Relaxed structures from a DFT study of interstitial Ru in HfO2 (P21/c)

They can include metastable forms and reference structures, such as a clean host or a free molecule. Learned potentials proposed many of the starting structures, and made any amorphous part.

A periodic cell (Hf48O96Ru, charge +2, net moment 2 μB), relaxed in HSE06:
145
Lattice="-4.2463 10.3485 -5.2284 4.2463 10.3485 5.2284 11.134 -5.1742 -5.2284" pbc="T T T"
Hf 7.783 7.549 -8.929
O 6.21 6.437 -7.961
O 6.689 3.921 -7.735
O 6.694 9.108 -7.748
O 3.421 6.907 -7.067
O 8.495 1.728 -6.981
O 8.518 6.893 -7.043
Hf 5.084 2.823 -6.752
Hf -0.016 7.969 -6.757
Hf 5.133 7.994 -6.766
Hf 2.273 5.397 -6.384
Hf 7.333 5.399 -6.305
Hf 2.213 10.56 -6.302
Hf 7.352 10.565 -6.313
Hf 7.09 0.221 -6.15
O 8.963 -0.89 -6.057
O 3.968 4.348 -6.051
O 9.052 4.294 -6.026
O -1.195 9.461 -6.017
O 3.936 9.474 -6.034
O 9.079 9.485 -6.017
O 10.869 1.327 -5.368
O 0.693 6.49 -5.386
O 10.904 -3.851 -5.346
O 5.655 1.383 -5.263
O 5.767 6.522 -5.342
O 10.891 6.504 -5.336
O 0.634 11.673 -5.323
O 5.781 11.683 -5.348
O 10.945 11.681 -5.302
O 6.252 3.855 -5.11
O 1.11 9.004 -5.106
O 6.26 9.026 -5.125
O 8.034 0.877 -4.412
O 2.943 6.032 -4.435
O 8.082 6.053 -4.429
O -2.175 11.216 -4.424
O 2.954 11.211 -4.421
O 8.097 11.233 -4.427
Hf 4.682 10.139 -4.154
Hf 9.798 -0.185 -4.129
Hf 9.783 4.948 -4.138
Hf 4.674 4.968 -4.134
Hf -0.454 10.135 -4.135
Hf 9.794 10.138 -4.127
Hf 9.781 15.327 -4.145
Hf 6.875 2.403 -3.653
Hf 12.032 2.377 -3.701
Hf 11.984 7.495 -3.718
Hf 1.813 7.566 -3.702
Hf 6.891 7.551 -3.707
Hf 1.772 12.716 -3.705
Hf 6.902 12.73 -3.715
Hf 11.964 12.801 -3.691
O 8.622 -1.691 -3.441
O 3.514 3.438 -3.429
O 8.609 3.46 -3.407
O -1.655 8.627 -3.396
O 3.507 8.634 -3.415
O 8.622 8.631 -3.415
O -1.641 13.81 -3.411
O 3.497 13.802 -3.434
O 8.617 13.823 -3.416
O 0.206 6.428 -2.755
O 5.314 1.247 -2.687
O 10.451 1.258 -2.739
O 5.322 6.429 -2.725
O 10.45 6.423 -2.729
O 0.199 11.606 -2.718
O 5.333 11.605 -2.743
O 10.414 11.624 -2.67
O 5.341 16.785 -2.745
O 0.719 3.899 -2.559
Ru -2.124 5.175 -2.614
O 5.791 -1.262 -2.483
O 5.799 3.919 -2.486
O 10.933 3.918 -2.511
O 0.682 9.101 -2.5
O 5.81 9.094 -2.504
O 10.926 9.096 -2.474
O 0.682 14.265 -2.49
O 5.818 14.277 -2.542
O 2.516 1.701 -1.812
O 7.635 1.722 -1.794
O 12.773 1.713 -1.818
O 2.511 6.893 -1.814
O 7.625 6.889 -1.814
O 12.788 6.896 -1.833
O 2.524 12.063 -1.821
O 7.618 12.086 -1.799
O 2.51 17.215 -1.787
Hf 4.258 13.12 -1.575
Hf -0.832 2.722 -1.537
Hf 4.23 2.793 -1.513
Hf 9.36 2.807 -1.524
Hf -0.852 8.028 -1.51
Hf 4.242 7.973 -1.521
Hf 9.319 7.957 -1.527
Hf -0.9 13.147 -1.527
Hf 1.352 0.196 -1.083
Hf 1.338 5.385 -1.101
Hf 6.451 5.385 -1.074
Hf 11.586 5.388 -1.093
Hf 1.349 10.575 -1.09
Hf 6.458 10.555 -1.094
Hf 1.334 15.708 -1.1
O 3.035 4.291 -0.802
O 8.178 4.312 -0.807
O 13.307 4.307 -0.804
O 3.05 9.47 -0.799
O 8.19 9.491 -0.793
O 3.098 14.647 -0.817
O 4.873 6.498 -0.103
O 10.022 6.52 -0.123
O 4.88 11.668 -0.119
O 5.477 14.14 0.034
O 0.188 3.842 0.074
O 5.352 3.841 0.12
O 10.499 3.851 0.094
O 0.241 9.02 0.108
O 5.366 9.001 0.113
O 0.263 14.196 0.139
O 0.228 19.375 0.117
O 10.439 9.034 0.158
O 2.053 6.039 0.789
O 7.196 6.05 0.806
O 12.328 6.062 0.788
O 2.08 11.229 0.797
O 7.164 11.175 0.822
O 2.17 16.414 0.828
Hf 4.042 15.303 0.922
Hf 3.78 4.958 1.085
Hf 8.919 4.963 1.074
Hf 3.799 10.124 1.077
Hf 8.859 10.127 1.155
Hf 5.999 7.529 1.538
Hf 11.148 7.554 1.528
Hf 6.049 12.7 1.524
O 2.615 8.63 1.815
O 7.711 8.617 1.838
O 2.637 13.795 1.753
O 4.439 6.415 2.519
O 4.443 11.603 2.507
O 4.923 9.086 2.733
Hf 3.349 7.975 3.7

A periodic cell (Hf48O96Ru, charge +1, net moment 1 μB), relaxed in HSE06:
145
Lattice="-4.2463 10.3485 -5.2284 4.2463 10.3485 5.2284 11.134 -5.1742 -5.2284" pbc="T T T"
Hf 7.786 7.548 -8.929
O 6.208 6.435 -7.962
O 6.693 3.931 -7.744
O 6.69 9.092 -7.736
O 8.518 1.721 -7.046
O 3.389 6.899 -7.018
O 8.529 6.885 -7.043
Hf 5.13 2.817 -6.762
Hf 5.117 7.979 -6.754
Hf -0.019 7.969 -6.744
Hf 7.337 0.223 -6.311
Hf 2.212 5.388 -6.301
Hf 7.353 5.39 -6.312
Hf 2.206 10.559 -6.306
Hf 7.344 10.565 -6.323
O 9.063 -0.863 -6.028
O 3.933 4.298 -6.027
O 9.073 4.305 -6.016
O -1.205 9.47 -6.03
O 3.934 9.485 -6.037
O 9.064 9.479 -6.032
O 10.873 -3.847 -5.361
O 5.776 11.688 -5.352
O 10.9 11.683 -5.35
O 5.768 1.343 -5.343
O 10.894 1.334 -5.337
O 0.635 6.502 -5.323
O 5.778 6.507 -5.347
O 10.926 6.497 -5.305
O 0.633 11.674 -5.332
O 6.255 3.849 -5.124
O 1.109 9.016 -5.109
O 6.252 9.022 -5.133
O 8.082 0.879 -4.429
O 2.953 6.038 -4.418
O 8.093 6.054 -4.425
O -2.186 11.219 -4.439
O 2.955 11.225 -4.428
O 8.085 11.235 -4.44
Hf 4.675 10.135 -4.155
Hf 9.79 -0.221 -4.138
Hf 4.681 4.965 -4.15
Hf 9.801 4.962 -4.122
Hf -0.465 10.133 -4.144
Hf 9.794 10.146 -4.145
Hf 9.795 15.325 -4.132
Hf 12.001 2.337 -3.717
Hf 6.891 2.374 -3.707
Hf 1.77 7.544 -3.702
Hf 6.906 7.554 -3.712
Hf 11.996 7.581 -3.675
Hf 1.758 12.707 -3.694
Hf 6.904 12.724 -3.699
Hf 12.026 12.726 -3.708
O 8.613 -1.713 -3.409
O 3.509 3.464 -3.41
O 8.609 3.458 -3.415
O -1.641 8.639 -3.413
O 3.499 8.624 -3.438
O 8.614 8.651 -3.416
O -1.63 13.802 -3.41
O 3.469 13.799 -3.395
O 8.616 13.829 -3.416
O 10.45 1.246 -2.73
O 5.322 1.254 -2.726
O 0.197 6.432 -2.719
O 5.333 6.431 -2.74
O 10.397 6.446 -2.674
O 0.195 11.593 -2.712
O 5.342 11.609 -2.747
O 10.456 11.614 -2.735
O 5.317 16.771 -2.689
O 5.801 -1.256 -2.487
O 0.684 3.929 -2.498
O 5.811 3.921 -2.502
O 10.901 3.905 -2.474
O 0.68 9.089 -2.494
O 5.817 9.101 -2.539
O 10.931 9.101 -2.506
O 0.678 14.257 -2.493
O 5.792 14.262 -2.481
O 2.525 1.717 -1.812
O 7.625 1.711 -1.817
O 12.781 1.72 -1.836
O 2.521 6.888 -1.818
O 7.62 6.911 -1.8
O 2.518 12.043 -1.812
O 7.665 12.073 -1.833
O 2.52 17.221 -1.812
O 12.709 6.948 -1.728
Hf 4.255 7.951 -1.568
Hf -0.867 2.838 -1.511
Hf 4.243 2.801 -1.52
Hf 9.323 2.785 -1.527
Hf -0.899 7.975 -1.527
Hf 9.344 7.992 -1.525
Hf -0.892 13.146 -1.52
Hf 4.229 13.148 -1.528
Hf 1.333 0.213 -1.106
Hf 1.344 5.396 -1.089
Hf 6.46 5.385 -1.091
Hf 1.339 10.546 -1.096
Hf 6.512 10.566 -1.144
Hf 1.339 15.726 -1.082
Hf 11.382 5.384 -0.933
O 13.204 4.248 -0.759
O 3.052 4.296 -0.799
O 8.183 4.313 -0.793
O 3.097 9.477 -0.835
O 8.21 9.512 -0.817
O 3.048 14.637 -0.788
O 4.942 11.67 -0.158
O 4.878 6.494 -0.118
O 9.917 6.553 -0.04
O 5.463 8.971 0.04
O 0.239 3.841 0.109
O 5.366 3.832 0.115
O 0.261 9.022 0.134
O 10.502 9.029 0.119
O 0.234 14.189 0.123
O 5.357 14.183 0.125
O 0.208 19.375 0.078
O 10.438 3.853 0.159
O 2.071 6.038 0.801
O 7.17 6.012 0.818
O 12.283 6.047 0.836
O 7.197 11.211 0.793
O 2.177 11.275 0.761
O 2.07 16.393 0.805
Hf 3.999 10.14 0.934
Hf 3.797 4.952 1.084
Hf 8.869 4.958 1.145
Hf 8.921 10.138 1.092
Hf 3.79 15.307 1.096
Hf 6.036 7.532 1.526
Hf 6.057 12.738 1.528
Hf 11.125 7.573 1.568
O 2.671 8.576 1.729
O 7.76 8.612 1.801
O 2.599 13.804 1.837
O 4.449 6.422 2.507
O 4.479 11.618 2.475
Ru 2.123 10.349 2.615
O 4.984 9.077 2.675
Hf 3.384 7.943 3.676

A periodic cell (Hf48O96Ru), relaxed in HSE06:
145
Lattice="-4.2463 10.3485 -5.2284 4.2463 10.3485 5.2284 11.134 -5.1742 -5.2284" pbc="T T T"
Hf 7.786 7.547 -8.934
O 6.208 6.431 -7.969
O 6.69 3.927 -7.747
O 6.695 9.085 -7.738
O 8.516 1.72 -7.05
O 3.398 6.89 -7.03
O 8.526 6.884 -7.041
Hf 5.125 2.814 -6.764
Hf 5.118 7.982 -6.761
Hf -0.017 7.967 -6.746
Hf 7.35 0.212 -6.319
Hf 2.213 5.39 -6.301
Hf 7.349 5.389 -6.316
Hf 2.198 10.549 -6.305
Hf 7.343 10.574 -6.331
O 9.073 -0.875 -6.043
O 3.925 4.292 -6.02
O 9.059 4.299 -6.019
O -1.19 9.474 -6.029
O 3.928 9.474 -6.03
O 9.065 9.484 -6.04
O 10.887 -3.852 -5.362
O 5.77 1.334 -5.352
O 5.775 6.511 -5.352
O 10.902 11.69 -5.352
O 10.89 1.34 -5.335
O 0.637 6.503 -5.323
O 10.915 6.492 -5.307
O 0.645 11.677 -5.324
O 5.771 11.679 -5.349
O 6.243 3.847 -5.131
O 1.114 9.013 -5.103
O 6.251 9.023 -5.132
O 8.083 0.867 -4.438
O 2.96 6.05 -4.421
O 8.08 6.051 -4.426
O -2.176 11.221 -4.436
O 2.963 11.232 -4.432
O 8.085 11.236 -4.443
Hf 4.675 10.134 -4.152
Hf 9.803 -0.219 -4.148
Hf 9.785 4.946 -4.112
Hf 4.692 4.976 -4.148
Hf -0.462 10.133 -4.14
Hf 9.797 10.145 -4.15
Hf 9.793 15.321 -4.146
Hf 6.878 2.361 -3.719
Hf 12.019 2.387 -3.691
Hf 1.771 7.543 -3.693
Hf 11.991 7.546 -3.673
Hf 6.904 7.557 -3.709
Hf 1.76 12.711 -3.69
Hf 6.903 12.722 -3.701
Hf 12.022 12.728 -3.714
O 8.616 -1.712 -3.414
O 3.531 3.491 -3.393
O 8.561 3.451 -3.43
O -1.642 8.64 -3.415
O 3.492 8.633 -3.423
O 8.61 8.654 -3.418
O -1.626 13.794 -3.41
O 3.47 13.805 -3.392
O 8.611 13.831 -3.409
O 5.311 1.249 -2.727
O 10.45 1.234 -2.726
O 0.193 6.438 -2.72
O 5.328 6.439 -2.737
O 10.369 6.446 -2.684
O 0.197 11.594 -2.71
O 5.339 11.609 -2.746
O 10.456 11.612 -2.74
O 5.324 16.771 -2.694
Ru 13.225 5.102 -2.647
O 5.807 -1.262 -2.488
O 0.682 3.942 -2.5
O 5.826 3.927 -2.5
O 10.768 3.874 -2.455
O 0.678 9.089 -2.491
O 5.812 9.102 -2.531
O 10.93 9.096 -2.507
O 0.676 14.257 -2.488
O 5.792 14.264 -2.477
O 2.577 1.723 -1.798
O 7.606 1.685 -1.834
O 12.775 1.739 -1.823
O 2.514 6.895 -1.805
O 7.62 6.911 -1.802
O 2.517 12.05 -1.814
O 7.662 12.068 -1.833
O 2.527 17.219 -1.809
O 12.706 6.926 -1.746
Hf -0.875 2.791 -1.54
Hf 4.259 2.813 -1.509
Hf 9.29 2.77 -1.518
Hf -0.899 7.974 -1.524
Hf 4.243 7.973 -1.542
Hf 9.349 7.987 -1.525
Hf -0.89 13.143 -1.516
Hf 4.231 13.151 -1.523
Hf 1.35 0.229 -1.116
Hf 1.334 5.395 -1.079
Hf 6.455 5.394 -1.087
Hf 1.345 10.547 -1.088
Hf 6.499 10.564 -1.132
Hf 1.336 15.73 -1.081
Hf 11.396 5.355 -0.977
O 13.195 4.225 -0.75
O 3.055 4.309 -0.794
O 8.161 4.301 -0.782
O 3.1 9.497 -0.823
O 8.204 9.503 -0.815
O 3.05 14.639 -0.785
O 4.948 11.686 -0.156
O 4.874 6.503 -0.113
O 9.925 6.542 -0.053
O 0.239 3.83 0.104
O 5.365 3.842 0.125
O 0.24 9.022 0.125
O 5.458 8.988 0.058
O 10.504 9.022 0.116
O 0.231 14.183 0.124
O 5.363 14.198 0.125
O 0.218 19.382 0.077
O 10.431 3.845 0.166
O 2.168 11.277 0.749
O 2.045 6.02 0.82
O 7.177 6.025 0.815
O 12.289 6.044 0.818
O 7.219 11.224 0.786
O 2.069 16.39 0.81
Hf 3.985 10.182 1.004
Hf 3.782 4.961 1.091
Hf 8.875 4.96 1.138
Hf 8.924 10.131 1.089
Hf 3.789 15.301 1.103
Hf 6.029 7.542 1.525
Hf 6.093 12.758 1.519
Hf 11.135 7.559 1.553
O 2.728 8.507 1.687
O 7.765 8.612 1.802
O 2.602 13.784 1.821
O 4.459 6.419 2.511
O 4.61 11.669 2.463
O 5.026 9.082 2.689
Hf 3.385 7.976 3.66

A periodic cell (Hf48O96Ru, charge +2, net moment 2 μB), relaxed in DD-r2SCAN (22% exact exchange):
145
Lattice="-4.2408 10.328 -5.2028 4.2408 10.328 5.2028 11.0645 -5.164 -5.2028" pbc="T T T"
Hf 7.719 7.537 -8.884
O 6.15 6.422 -7.915
O 6.641 3.914 -7.7
O 6.646 9.091 -7.713
O 3.368 6.914 -7.01
O 8.444 6.898 -6.99
O 8.43 1.727 -6.94
Hf 5.041 2.814 -6.716
Hf -0.033 7.95 -6.724
Hf 5.09 7.975 -6.729
Hf 2.244 5.383 -6.354
Hf 7.277 5.384 -6.273
Hf 2.183 10.536 -6.27
Hf 7.297 10.541 -6.282
Hf 7.036 0.217 -6.116
O 8.905 -0.887 -6.02
O 9.001 4.3 -6.01
O 3.95 4.362 -6.04
O -1.193 9.463 -6.007
O 3.915 9.477 -6.02
O 9.032 9.486 -6.004
O 0.674 6.482 -5.358
O 10.829 -3.842 -5.313
O 10.794 1.325 -5.338
O 5.717 6.509 -5.308
O 10.817 6.493 -5.304
O 0.609 11.653 -5.291
O 5.731 11.661 -5.316
O 10.868 11.66 -5.272
O 5.608 1.381 -5.231
O 6.213 3.844 -5.088
O 1.096 8.986 -5.084
O 6.221 9.005 -5.104
O 7.971 0.859 -4.372
O 2.899 5.995 -4.392
O 8.016 6.021 -4.388
O -2.19 11.176 -4.386
O 2.912 11.167 -4.379
O 8.03 11.189 -4.386
Hf 9.739 -0.185 -4.105
Hf 9.726 4.941 -4.116
Hf 4.641 4.962 -4.113
Hf -0.462 10.119 -4.114
Hf 4.649 10.121 -4.132
Hf 9.736 10.121 -4.105
Hf 9.723 15.299 -4.122
Hf 11.961 2.374 -3.684
Hf 6.846 7.539 -3.688
Hf 11.914 7.485 -3.698
Hf 1.792 7.554 -3.685
Hf 1.752 12.695 -3.687
Hf 6.857 12.707 -3.697
Hf 11.896 12.778 -3.678
Hf 6.83 2.402 -3.634
O 8.582 -1.707 -3.433
O 3.502 3.409 -3.432
O 8.571 3.433 -3.406
O -1.647 8.596 -3.393
O 3.496 8.594 -3.417
O 8.586 8.592 -3.414
O -1.628 13.763 -3.411
O 3.485 13.753 -3.437
O 8.581 13.773 -3.416
O 5.275 1.242 -2.668
O 10.386 1.254 -2.718
O 0.19 6.413 -2.74
O 5.283 6.415 -2.705
O 10.385 6.409 -2.709
O 0.184 11.58 -2.699
O 5.295 11.579 -2.724
O 10.353 11.599 -2.652
O 5.302 16.75 -2.728
Ru -2.121 5.164 -2.601
O 5.762 -1.257 -2.473
O 0.711 3.894 -2.549
O 5.768 3.914 -2.477
O 10.879 3.913 -2.503
O 0.678 9.083 -2.492
O 5.781 9.078 -2.496
O 10.874 9.08 -2.462
O 0.677 14.238 -2.483
O 5.789 14.251 -2.533
O 2.483 1.72 -1.785
O 7.578 1.74 -1.765
O 12.692 1.73 -1.791
O 2.478 6.9 -1.787
O 7.568 6.898 -1.784
O 12.71 6.896 -1.809
O 2.492 12.059 -1.795
O 7.561 12.084 -1.769
O 2.482 17.2 -1.768
Hf 4.234 13.09 -1.567
Hf -0.833 2.714 -1.523
Hf 4.206 2.785 -1.504
Hf 9.312 2.798 -1.515
Hf 9.272 7.939 -1.516
Hf -0.85 8.008 -1.504
Hf 4.218 7.954 -1.514
Hf -0.897 13.118 -1.518
Hf 1.341 0.194 -1.08
Hf 1.328 5.372 -1.096
Hf 6.415 5.371 -1.069
Hf 11.526 5.373 -1.087
Hf 6.423 10.531 -1.089
Hf 1.338 10.551 -1.085
Hf 1.325 15.678 -1.096
O 3.034 4.304 -0.816
O 8.152 4.325 -0.822
O 13.254 4.317 -0.815
O 3.047 9.471 -0.813
O 8.165 9.497 -0.809
O 3.093 14.634 -0.829
O 4.842 6.488 -0.098
O 9.968 6.507 -0.117
O 4.85 11.649 -0.113
O 5.456 14.111 0.03
O 0.196 3.832 0.071
O 5.333 3.832 0.115
O 10.454 3.84 0.09
O 0.247 9 0.103
O 5.346 8.983 0.107
O 0.27 14.168 0.136
O 0.234 19.335 0.111
O 10.39 9.011 0.157
O 2.032 6.007 0.803
O 7.149 6.016 0.819
O 12.256 6.03 0.805
O 7.114 11.131 0.839
O 2.062 11.193 0.809
O 2.158 16.38 0.818
Hf 4.028 15.275 0.915
Hf 3.767 4.952 1.081
Hf 8.881 4.957 1.068
Hf 3.786 10.108 1.072
Hf 8.819 10.11 1.153
Hf 5.973 7.518 1.528
Hf 11.097 7.542 1.523
Hf 6.023 12.678 1.515
O 2.634 13.765 1.738
O 2.62 8.595 1.789
O 7.695 8.578 1.808
O 4.418 6.401 2.511
O 4.423 11.578 2.499
O 4.913 9.071 2.714
Hf 3.344 7.956 3.683

A periodic cell (Hf48O96Ru, charge +1, net moment 1 μB), relaxed in DD-r2SCAN (22% exact exchange):
145
Lattice="-4.2408 10.328 -5.2028 4.2408 10.328 5.2028 11.0645 -5.164 -5.2028" pbc="T T T"
Hf 7.72 7.536 -8.886
O 6.148 6.42 -7.917
O 6.644 3.924 -7.71
O 6.641 9.076 -7.703
O 8.443 1.736 -6.994
O 3.337 6.906 -6.964
O 8.453 6.891 -6.991
Hf 5.086 2.807 -6.726
Hf -0.037 7.95 -6.71
Hf 5.074 7.96 -6.72
Hf 7.282 0.218 -6.28
Hf 2.182 5.374 -6.27
Hf 7.296 5.376 -6.281
Hf 2.175 10.534 -6.276
Hf 7.289 10.54 -6.292
O 9.013 -0.845 -6.014
O 3.91 4.311 -6.014
O 9.025 4.316 -6.004
O -1.202 9.471 -6.019
O 3.913 9.488 -6.027
O 9.015 9.478 -6.018
O 10.797 -3.84 -5.332
O 5.718 1.34 -5.31
O 10.819 1.333 -5.306
O 0.61 6.491 -5.293
O 5.728 6.496 -5.315
O 10.851 6.486 -5.275
O 0.607 11.653 -5.302
O 5.727 11.665 -5.321
O 10.825 11.661 -5.319
O 6.216 3.839 -5.103
O 1.095 8.996 -5.09
O 6.213 9.001 -5.112
O 8.016 0.856 -4.388
O 2.911 6.004 -4.377
O 8.026 6.021 -4.385
O -2.202 11.176 -4.4
O 2.913 11.181 -4.391
O 8.02 11.194 -4.399
Hf 9.731 -0.218 -4.117
Hf 4.648 4.958 -4.128
Hf 9.741 4.954 -4.1
Hf -0.473 10.116 -4.123
Hf 4.642 10.118 -4.135
Hf 9.736 10.128 -4.123
Hf 9.735 15.294 -4.108
Hf 11.93 2.336 -3.697
Hf 6.846 2.372 -3.689
Hf 1.749 7.532 -3.685
Hf 6.86 7.542 -3.694
Hf 11.927 7.568 -3.661
Hf 1.737 12.685 -3.679
Hf 6.858 12.702 -3.68
Hf 11.955 12.703 -3.69
O 8.575 -1.73 -3.409
O 3.497 3.434 -3.413
O 8.573 3.43 -3.416
O -1.63 8.601 -3.414
O 3.486 8.586 -3.44
O 8.577 8.612 -3.416
O -1.619 13.756 -3.411
O 3.458 13.75 -3.399
O 8.575 13.783 -3.407
O 5.282 1.249 -2.707
O 10.385 1.243 -2.711
O 0.182 6.416 -2.701
O 5.294 6.415 -2.722
O 10.336 6.43 -2.657
O 0.179 11.568 -2.695
O 5.302 11.584 -2.73
O 10.391 11.589 -2.715
O 5.278 16.735 -2.671
O 5.77 -1.251 -2.48
O 0.679 3.921 -2.491
O 5.782 3.915 -2.495
O 10.848 3.899 -2.463
O 0.675 9.072 -2.488
O 5.786 9.085 -2.531
O 10.877 9.084 -2.498
O 0.673 14.231 -2.487
O 5.762 14.236 -2.472
O 2.491 1.734 -1.786
O 7.567 1.73 -1.788
O 12.703 1.729 -1.814
O 2.489 6.894 -1.793
O 7.564 6.918 -1.772
O 2.489 12.037 -1.795
O 7.606 12.07 -1.802
O 2.487 17.208 -1.786
O 12.637 6.939 -1.711
Hf 4.231 7.931 -1.56
Hf -0.866 2.828 -1.504
Hf 4.218 2.792 -1.513
Hf 9.276 2.776 -1.518
Hf -0.897 7.956 -1.519
Hf 9.295 7.972 -1.516
Hf -0.891 13.117 -1.512
Hf 4.206 13.118 -1.522
Hf 1.323 0.21 -1.101
Hf 1.333 5.382 -1.085
Hf 6.424 5.371 -1.086
Hf 1.329 10.526 -1.094
Hf 6.476 10.541 -1.14
Hf 1.328 15.692 -1.078
Hf 11.322 5.37 -0.926
O 13.14 4.24 -0.75
O 3.048 4.308 -0.814
O 8.157 4.328 -0.808
O 3.091 9.474 -0.849
O 8.184 9.514 -0.832
O 3.044 14.626 -0.802
O 4.916 11.652 -0.155
O 4.848 6.485 -0.113
O 9.864 6.54 -0.035
O 5.441 8.952 0.036
O 0.245 3.831 0.104
O 5.346 3.824 0.108
O 0.267 9.004 0.13
O 10.457 9.007 0.114
O 0.24 14.159 0.117
O 5.337 14.155 0.119
O 0.214 19.334 0.074
O 10.389 3.84 0.156
O 2.051 6.01 0.812
O 7.121 5.978 0.833
O 7.148 11.164 0.809
O 2.165 11.252 0.751
O 2.049 16.342 0.816
O 12.214 6.018 0.85
Hf 3.983 10.122 0.927
Hf 3.782 4.946 1.079
Hf 8.829 4.951 1.141
Hf 8.881 10.121 1.087
Hf 3.775 15.28 1.091
Hf 6.009 7.52 1.517
Hf 6.029 12.716 1.519
Hf 11.074 7.561 1.561
O 2.668 8.553 1.712
O 7.741 8.574 1.773
O 2.602 13.763 1.815
O 4.428 6.408 2.498
O 4.457 11.593 2.464
Ru 2.12 10.328 2.602
O 4.969 9.062 2.658
Hf 3.378 7.924 3.662

A periodic cell (Hf48O96Ru), relaxed in DD-r2SCAN (22% exact exchange):
145
Lattice="-4.2408 10.328 -5.2028 4.2408 10.328 5.2028 11.0645 -5.164 -5.2028" pbc="T T T"
Hf 7.719 7.534 -8.891
O 6.148 6.417 -7.924
O 6.641 3.92 -7.713
O 6.645 9.069 -7.705
O 8.44 1.735 -6.997
O 3.346 6.896 -6.978
O 8.449 6.89 -6.989
Hf 5.081 2.804 -6.728
Hf -0.036 7.948 -6.712
Hf 5.075 7.962 -6.727
Hf 7.293 0.208 -6.288
Hf 2.182 5.376 -6.27
Hf 7.293 5.375 -6.286
Hf 2.167 10.525 -6.276
Hf 7.287 10.548 -6.3
O 9.022 -0.858 -6.029
O 3.901 4.304 -6.006
O 9.011 4.311 -6.008
O -1.187 9.475 -6.018
O 3.905 9.475 -6.019
O 9.016 9.483 -6.027
O 10.81 -3.846 -5.334
O 5.72 1.332 -5.32
O 10.815 1.338 -5.304
O 0.612 6.492 -5.292
O 5.725 6.5 -5.32
O 10.838 6.48 -5.277
O 0.62 11.655 -5.294
O 5.721 11.656 -5.318
O 10.826 11.668 -5.321
O 6.204 3.837 -5.11
O 1.099 8.993 -5.084
O 6.212 9.002 -5.111
O 8.016 0.844 -4.398
O 2.918 6.017 -4.381
O 8.012 6.018 -4.386
O -2.193 11.178 -4.397
O 2.921 11.188 -4.394
O 8.02 11.195 -4.404
Hf 9.743 -0.217 -4.127
Hf 9.725 4.939 -4.092
Hf 4.658 4.969 -4.126
Hf -0.471 10.115 -4.119
Hf 4.641 10.116 -4.131
Hf 9.739 10.127 -4.128
Hf 9.733 15.289 -4.123
Hf 6.831 2.36 -3.7
Hf 11.945 2.381 -3.674
Hf 1.75 7.531 -3.676
Hf 6.857 7.544 -3.691
Hf 11.922 7.535 -3.659
Hf 1.739 12.689 -3.675
Hf 6.856 12.699 -3.681
Hf 11.951 12.706 -3.696
O 8.577 -1.729 -3.413
O 8.525 3.422 -3.432
O 3.521 3.46 -3.396
O -1.63 8.602 -3.416
O 3.478 8.596 -3.423
O 8.572 8.616 -3.418
O -1.616 13.747 -3.412
O 3.458 13.757 -3.397
O 8.569 13.786 -3.4
O 5.27 1.243 -2.709
O 10.382 1.23 -2.707
O 0.178 6.423 -2.701
O 5.289 6.424 -2.717
O 10.31 6.429 -2.668
O 0.181 11.569 -2.693
O 5.299 11.584 -2.728
O 10.39 11.586 -2.721
O 5.283 16.735 -2.677
Ru 13.15 5.087 -2.638
O 5.776 -1.257 -2.482
O 0.679 3.936 -2.494
O 5.798 3.922 -2.493
O 0.673 9.072 -2.485
O 5.782 9.085 -2.523
O 10.875 9.079 -2.499
O 0.671 14.23 -2.481
O 5.762 14.237 -2.469
O 10.714 3.865 -2.446
O 2.543 1.741 -1.77
O 7.547 1.705 -1.805
O 12.696 1.747 -1.803
O 2.482 6.901 -1.779
O 7.564 6.917 -1.775
O 2.488 12.044 -1.797
O 7.604 12.063 -1.804
O 2.494 17.205 -1.783
O 12.638 6.916 -1.732
Hf -0.873 2.783 -1.534
Hf 4.235 2.804 -1.502
Hf 9.243 2.76 -1.509
Hf -0.898 7.956 -1.515
Hf 4.218 7.955 -1.532
Hf 9.299 7.967 -1.516
Hf -0.89 13.113 -1.509
Hf 4.207 13.121 -1.517
Hf 1.34 0.226 -1.111
Hf 1.323 5.38 -1.075
Hf 6.418 5.38 -1.082
Hf 1.334 10.526 -1.086
Hf 6.462 10.54 -1.126
Hf 1.324 15.695 -1.077
Hf 11.337 5.341 -0.971
O 3.052 4.321 -0.809
O 8.134 4.314 -0.798
O 3.094 9.495 -0.835
O 8.176 9.503 -0.829
O 3.045 14.628 -0.8
O 13.131 4.215 -0.742
O 4.92 11.668 -0.152
O 4.843 6.493 -0.107
O 9.872 6.529 -0.049
O 0.244 3.819 0.097
O 5.345 3.833 0.118
O 0.246 9.003 0.122
O 5.434 8.969 0.055
O 10.458 9 0.11
O 0.236 14.154 0.117
O 5.342 14.169 0.119
O 0.223 19.341 0.072
O 10.383 3.832 0.162
O 2.155 11.255 0.739
O 2.023 5.989 0.832
O 7.128 5.993 0.829
O 12.22 6.016 0.83
O 7.17 11.179 0.802
O 2.046 16.339 0.822
Hf 3.967 10.166 1.001
Hf 3.768 4.954 1.086
Hf 8.835 4.953 1.133
Hf 8.884 10.114 1.084
Hf 3.774 15.275 1.097
Hf 6.002 7.529 1.516
Hf 11.083 7.547 1.544
Hf 6.065 12.737 1.509
O 2.721 8.48 1.669
O 7.745 8.574 1.775
O 2.605 13.745 1.799
O 4.438 6.404 2.502
O 4.59 11.647 2.454
O 5.01 9.067 2.672
Hf 3.379 7.956 3.645
